Relaxed structures: P2/c YTaO4(001) on P-43m Cu3VSe4(110)

3 cells of YTaO4(001) on 2 of Cu3VSe4(110), with [010] along [001]; the film is strained by +2.4% and +2.1% in the plane and −1.4% along its normal. The learned potential PET-MAD placed the film on the substrate, for up to three pairs of terminations. DFT then relaxed up to 6 Å on each side of the interface, with the rest of the substrate held and the rest of the film rigid, and the same atoms of each slab alone.

The interface (36 Cu, 84 O, 48 Se, 21 Ta, 12 V and 21 Y atoms), relaxed in r2SCAN+rVV10:
222
Lattice="5.5464 0 0 0 15.6877 0 0 0 56" pbc="T T F"
Se 4.11 0.018 6.667
Se 4.11 7.862 6.667
Cu 3.091 2.006 7.128
Cu 3.091 9.85 7.128
Se 1.463 5.954 8.525
Se 1.463 13.798 8.525
Cu 5.542 0.001 8.575
V 2.76 7.822 8.602
Cu 5.542 7.845 8.575
V 2.76 15.666 8.602
Se 1.378 1.976 8.651
Se 1.378 9.82 8.651
Cu 2.732 5.874 10.539
Se 4.127 7.818 10.511
Cu 2.732 13.717 10.539
Se 4.127 15.662 10.511
Cu 2.793 1.952 10.571
Se 4.128 3.928 10.605
Cu 2.793 9.796 10.571
Se 4.128 11.772 10.605
Se 1.415 2.002 12.521
Cu 0 3.922 12.521
V 2.773 3.922 12.521
Se 1.415 5.842 12.521
Se 1.415 9.845 12.521
Cu 0 11.766 12.521
V 2.773 11.766 12.521
Se 1.415 13.686 12.521
Se 4.131 3.922 14.442
Se 4.131 11.766 14.442
Se 4.131 0 14.523
Cu 2.773 1.961 14.482
Cu 2.773 5.883 14.482
Se 4.131 7.844 14.523
Cu 2.773 9.805 14.482
Cu 2.773 13.727 14.482
Cu 0 0 16.443
V 2.773 0 16.443
Se 1.415 1.92 16.443
Se 1.415 5.923 16.443
Cu 0 7.844 16.443
V 2.773 7.844 16.443
Se 1.415 9.764 16.443
Se 1.415 13.767 16.443
Se 4.131 0 18.364
Cu 2.773 1.961 18.404
Se 4.131 3.922 18.445
Cu 2.773 5.883 18.404
Se 4.131 7.844 18.364
Cu 2.773 9.805 18.404
Se 4.131 11.766 18.445
Cu 2.773 13.727 18.404
Se 1.415 2.002 20.365
Cu 0 3.922 20.365
V 2.773 3.922 20.365
Se 1.415 5.842 20.365
Se 1.415 9.845 20.365
Cu 0 11.766 20.365
V 2.773 11.766 20.365
Se 1.415 13.686 20.365
Cu 2.773 1.961 22.326
Se 4.131 3.922 22.286
Cu 2.773 5.883 22.326
Cu 2.773 9.805 22.326
Se 4.131 11.766 22.286
Cu 2.773 13.727 22.326
Se 4.131 0 22.367
Se 4.131 7.844 22.367
Cu 0 0 24.287
V 2.773 0 24.287
Se 1.415 1.92 24.287
Se 1.415 5.923 24.287
Cu 0 7.844 24.287
V 2.773 7.844 24.287
Se 1.415 9.764 24.287
Se 1.415 13.767 24.287
Cu 2.809 1.943 26.189
Se 4.179 3.897 26.249
Se 4.112 7.855 26.214
Cu 2.772 13.75 26.231
Se 4.152 15.678 26.193
Cu 2.793 5.856 26.267
Cu 2.717 9.815 26.3
Se 4.099 11.78 26.276
Se 1.497 1.905 28.153
Cu 0.075 3.796 28.153
V 2.822 3.756 28.161
Cu 5.542 11.841 28.167
V 2.735 11.864 28.199
Se 1.382 13.812 28.175
Se 1.512 5.731 28.302
Se 1.456 9.97 28.318
Cu 2.865 13.881 29.946
Se 4.184 3.461 30.052
Cu 2.93 5.417 30.094
Se 4.098 11.898 30.073
O 3.253 15.029 31.419
O 3.029 9.469 31.584
O 3.07 6.266 31.75
O 0.395 6.752 31.718
O 0.949 1.271 31.839
O 0.962 11.785 31.873
Ta 2.143 0.154 32.649
Y 4.345 7.963 32.611
Y 4.963 2.708 32.735
Ta 2.037 10.536 32.69
Y 4.858 13.165 32.653
Ta 1.561 5.934 32.839
O 1.065 4.119 33.184
O 0.993 14.489 33.325
O 0.79 9.307 33.413
O 3.127 1.489 33.746
O 3.086 11.934 33.761
O 3.722 4.218 34.048
O 3.474 9.5 34.15
O 3.633 14.712 34.068
O 2.785 6.778 34.169
O 0.088 6.67 34.292
O 0.185 1.557 34.476
O 0.113 12.057 34.465
Ta 4.428 0.368 35.237
Y 1.945 3.056 35.18
Ta 4.37 5.551 35.248
Ta 4.373 10.878 35.216
Y 1.897 13.483 35.202
Y 1.773 8.403 35.303
O 0.123 4.425 35.994
O 0.04 9.711 36.05
O 0.114 14.887 36.007
O 3.721 1.766 36.476
O 3.703 12.24 36.481
O 2.981 4.587 36.566
O 3.811 6.917 36.615
O 2.985 9.865 36.605
O 3.008 15.087 36.569
O 1.1 1.954 37.054
O 1.1 7.184 37.054
O 1.1 12.413 37.054
Ta 2.294 0.756 37.841
Ta 2.294 5.985 37.841
Ta 2.294 11.214 37.841
Y 4.847 3.348 37.85
Y 4.847 8.577 37.85
Y 4.847 13.806 37.85
O 1.084 4.764 38.616
O 1.084 9.993 38.616
O 1.084 15.222 38.616
O 3.008 2.087 39.138
O 3.731 4.94 39.133
O 3.008 7.316 39.138
O 3.731 10.169 39.133
O 3.008 12.545 39.138
O 3.731 15.398 39.133
O 0.105 2.264 39.659
O 0.105 7.493 39.659
O 0.105 12.722 39.659
Ta 4.443 1.04 40.431
Y 1.885 3.676 40.425
Ta 4.443 6.269 40.431
Y 1.885 8.905 40.425
Ta 4.443 11.499 40.431
Y 1.885 14.134 40.425
O 0.088 5.07 41.22
O 0.088 10.299 41.22
O 0.088 15.529 41.22
O 2.974 0.035 41.714
O 3.76 2.377 41.743
O 2.974 5.264 41.714
O 3.76 7.607 41.743
O 2.974 10.493 41.714
O 3.76 12.836 41.743
O 1.1 2.57 42.239
O 1.1 7.799 42.239
O 1.1 13.029 42.239
Ta 2.294 1.372 43.026
Y 4.847 3.963 43.035
Ta 2.294 6.601 43.026
Y 4.847 9.193 43.035
Ta 2.294 11.83 43.026
Y 4.847 14.422 43.035
O 1.084 0.15 43.801
O 1.084 5.38 43.801
O 1.084 10.609 43.801
O 3.035 2.715 44.26
O 3.035 7.944 44.26
O 3.035 13.173 44.26
O 3.71 0.327 44.382
O 3.71 5.556 44.382
O 3.71 10.785 44.382
O 0.157 2.848 44.833
O 0.157 8.077 44.833
O 0.157 13.306 44.833
Ta 4.468 1.688 45.623
Y 1.915 4.287 45.637
Ta 4.468 6.917 45.623
Y 1.915 9.516 45.637
Ta 4.468 12.146 45.623
Y 1.915 14.745 45.637
O 0.143 0.474 46.417
O 0.143 5.704 46.417
O 0.143 10.933 46.417
O 3.671 3.07 46.719
O 3.671 8.299 46.719
O 3.671 13.528 46.719
O 3.118 0.575 47.135
O 3.118 5.804 47.135
O 3.118 11.034 47.135
O 1.003 3.257 47.505
O 1.003 8.486 47.505
O 1.003 13.715 47.505
Ta 2.145 1.908 48.237
Y 4.844 4.481 48.16
Ta 2.145 7.137 48.237
Y 4.844 9.71 48.16
Ta 2.145 12.366 48.237
Y 4.844 14.94 48.16
O 0.942 0.784 49.067
O 0.942 6.013 49.067
O 0.942 11.242 49.067
O 3.341 2.792 49.304
O 3.341 8.022 49.304
O 3.341 13.251 49.304

The strained slab of P2/c YTaO4(001) alone (84 O, 21 Ta and 21 Y atoms), relaxed in r2SCAN+rVV10:
126
Lattice="5.5464 0 0 0 15.6877 0 0 0 32" pbc="T T F"
O 3.331 4.527 7.127
O 3.332 9.757 7.127
O 3.331 14.986 7.127
O 0.951 1.288 7.392
O 0.951 6.517 7.393
O 0.951 11.746 7.393
Ta 2.148 0.147 8.215
Ta 2.148 5.377 8.215
Ta 2.148 10.606 8.215
Y 4.853 2.789 8.273
Y 4.853 8.018 8.273
Y 4.853 13.247 8.273
O 0.992 4.024 8.925
O 0.992 9.253 8.925
O 0.992 14.482 8.925
O 3.113 1.488 9.323
O 3.113 6.718 9.323
O 3.113 11.947 9.323
O 3.646 4.226 9.701
O 3.646 9.455 9.702
O 3.646 14.684 9.702
O 0.135 1.581 10.024
O 0.135 6.811 10.024
O 0.135 12.04 10.024
Ta 4.448 0.368 10.817
Y 1.914 3.013 10.792
Ta 4.448 5.597 10.816
Y 1.914 8.242 10.792
Ta 4.448 10.827 10.817
Y 1.914 13.472 10.792
O 0.137 4.433 11.594
O 0.137 9.662 11.594
O 0.137 14.892 11.595
O 3.722 1.742 12.064
O 3.722 6.971 12.063
O 3.722 12.201 12.063
O 3.019 4.596 12.161
O 3.019 9.826 12.161
O 3.019 15.055 12.161
O 1.104 1.917 12.621
O 1.104 7.146 12.621
O 1.104 12.375 12.621
Ta 2.298 0.718 13.408
Y 4.851 3.31 13.417
Ta 2.298 5.948 13.408
Y 4.851 8.539 13.417
Ta 2.298 11.177 13.408
Y 4.851 13.769 13.417
O 1.088 4.726 14.183
O 1.088 9.956 14.183
O 1.088 15.185 14.183
O 3.011 2.049 14.705
O 3.735 4.902 14.7
O 3.011 7.278 14.705
O 3.735 10.131 14.7
O 3.011 12.508 14.705
O 3.735 15.361 14.7
O 0.109 2.226 15.226
O 0.109 7.455 15.226
O 0.109 12.685 15.226
Ta 4.447 1.003 15.998
Y 1.889 3.638 15.992
Ta 4.447 6.232 15.998
Y 1.889 8.868 15.992
Ta 4.447 11.461 15.998
Y 1.889 14.097 15.992
O 0.091 5.033 16.787
O 0.091 10.262 16.787
O 0.091 15.491 16.787
O 3.763 2.34 17.31
O 2.977 5.226 17.28
O 3.763 7.569 17.31
O 2.977 10.456 17.28
O 3.763 12.798 17.31
O 2.977 15.685 17.28
O 1.104 2.533 17.806
O 1.104 7.762 17.806
O 1.104 12.991 17.806
Ta 2.298 1.334 18.593
Y 4.851 3.926 18.602
Ta 2.298 6.563 18.593
Y 4.851 9.155 18.602
Ta 2.298 11.793 18.593
Y 4.851 14.384 18.602
O 1.088 0.113 19.368
O 1.088 5.342 19.368
O 1.088 10.571 19.368
O 3.039 2.677 19.827
O 3.039 7.907 19.827
O 3.039 13.136 19.827
O 3.713 0.289 19.95
O 3.713 5.519 19.95
O 3.713 10.748 19.95
O 0.161 2.81 20.4
O 0.161 8.039 20.4
O 0.161 13.269 20.4
Ta 4.471 1.65 21.189
Y 1.919 4.249 21.204
Ta 4.471 6.879 21.189
Y 1.919 9.479 21.204
Ta 4.471 12.109 21.189
Y 1.919 14.708 21.204
O 0.146 0.437 21.984
O 0.146 5.666 21.984
O 0.146 10.895 21.984
O 3.674 3.032 22.286
O 3.674 8.261 22.286
O 3.674 13.49 22.286
O 3.121 0.538 22.702
O 3.121 5.767 22.702
O 3.121 10.996 22.702
O 1.006 3.219 23.072
O 1.006 8.449 23.072
O 1.006 13.678 23.072
Y 4.848 4.444 23.727
Y 4.848 9.673 23.727
Y 4.848 14.902 23.727
Ta 2.148 1.87 23.804
Ta 2.148 7.1 23.804
Ta 2.148 12.329 23.804
O 0.945 0.746 24.634
O 0.945 5.975 24.634
O 0.945 11.205 24.634
O 3.344 2.755 24.87
O 3.344 7.984 24.87
O 3.344 13.213 24.87
